Relaxed surfaces of Sr3Er2O5Br2 (I4/mmm)

Miller indices refer to the conventional cell with roughly a = 4.3 Å, c = 25.4 Å. A slab's termination, or an adsorbate's site, needn't be the most stable one. Unless it was free, the lattice is the bulk crystal's, which may come from another functional.

A (001) slab (2 Br, 2 Er, 5 O and 3 Sr atoms), relaxed in r2SCAN with the first 2 atoms held:
12
Lattice="4.3123 0 0 0 4.3123 0 0 0 25.6996" pbc="T T F"
O 0 0 12.85
Sr 2.156 2.156 12.85
Br 0 0 7.671
Sr 2.156 2.156 9.023
O 2.156 0 10.467
O 0 2.156 10.467
Er 0 0 10.747
Er 0 0 14.953
O 2.156 0 15.233
O 0 2.156 15.233
Sr 2.156 2.156 16.677
Br 0 0 18.029

A (001) slab (4 Br, 4 Er, 10 O and 6 Sr atoms), relaxed in r2SCAN with the first 14 atoms held:
24
Lattice="4.3123 0 0 0 4.3123 0 0 0 38.2286" pbc="T T F"
O 0 0 12.85
Sr 2.156 2.156 12.85
Er 0 0 14.95
O 2.156 0 15.241
O 0 2.156 15.241
Sr 2.156 2.156 16.705
Br 0 0 18
Br 2.156 2.156 20.229
Sr 0 0 21.524
O 2.156 0 22.988
O 0 2.156 22.988
Er 2.156 2.156 23.279
Sr 0 0 25.379
O 2.156 2.156 25.379
Br 0 0 7.671
Sr 2.156 2.156 9.023
O 2.156 0 10.467
O 0 2.156 10.467
Er 0 0 10.747
Er 2.156 2.156 27.482
O 2.156 0 27.762
O 0 2.156 27.762
Sr 0 0 29.206
Br 2.156 2.156 30.558
